Relaxed structures from a DFT study of these cases:
- solid Co3(CO)9Se; molecular crystal, 2 formula units per primitive cell
- gaseous Co3(CO)9Se; 2 formula units per primitive cell

They can include metastable forms, forms that only their symmetry keeps from distorting, and reference structures, such as a clean host or a free molecule. Many lattices were held, and may come from another functional.

The crystal (Co3(CO)9Se, net moment 2 μB), relaxed in rev-vdW-DF2 with the lattice free:
{"group": "P-1", "cell": {"a": 7.878, "b": 8.691, "c": 11.258, "alpha": 85.96, "beta": 79.29, "gamma": 68.52}, "sites": [["C", "2i", 0.0233, 0.5327, 0.671], ["C", "2i", 0.0785, 0.8977, 0.1803], ["C", "2i", 0.1289, 0.7708, 0.5412], ["C", "2i", 0.1994, 0.1421, 0.2927], ["C", "2i", 0.2398, 0.0068, 0.6534], ["C", "2i", 0.2599, 0.988, 0.8941], ["C", "2i", 0.3864, 0.4114, 0.7627], ["C", "2i", 0.4834, 0.3734, 0.1366], ["C", "2i", 0.4993, 0.3627, 0.3773], ["Co", "2i", 0.0396, 0.7281, 0.6908], ["Co", "2i", 0.1412, 0.9373, 0.7914], ["Co", "2i", 0.365, 0.6233, 0.7643], ["O", "2i", 0.0003, 0.4118, 0.6559], ["O", "2i", 0.1853, 0.7986, 0.4426], ["O", "2i", 0.2144, 0.7843, 0.1578], ["O", "2i", 0.2993, 0.0575, 0.5641], ["O", "2i", 0.327, 0.0298, 0.9626], ["O", "2i", 0.3567, 0.0677, 0.2816], ["O", "2i", 0.3787, 0.3796, 0.0748], ["O", "2i", 0.3963, 0.2754, 0.764], ["O", "2i", 0.4051, 0.3603, 0.4693], ["Se", "2i", 0.0823, 0.7166, 0.8872]]}

A free molecule (9 C, 3 Co, 9 O and 1 Se atoms, net moment 1 μB), relaxed in rev-vdW-DF2:
22
pbc="F F F"
O -0.692 2.287 -3.319
O 2.493 2.152 -0.152
O 2.256 -1.121 -3.222
O -3.254 -0.49 2.428
O -3.065 2.559 -0.886
O 0.165 2.418 2.235
O 2.353 -0.111 2.307
O -1.024 -3.069 2.501
O 2.113 -3.428 -0.715
C -0.25 1.551 -2.544
C 1.7 1.453 -0.624
C 1.57 -0.553 -2.484
C -2.48 -0.09 1.668
C -2.363 1.793 -0.377
C -0.406 1.694 1.536
C 1.573 -0.594 1.601
C -0.494 -2.385 1.734
C 1.442 -2.607 -0.252
Se -1.206 -1.073 -1.056
Co 0.507 0.399 -1.405
Co -1.336 0.61 0.485
Co 0.396 -1.393 0.542
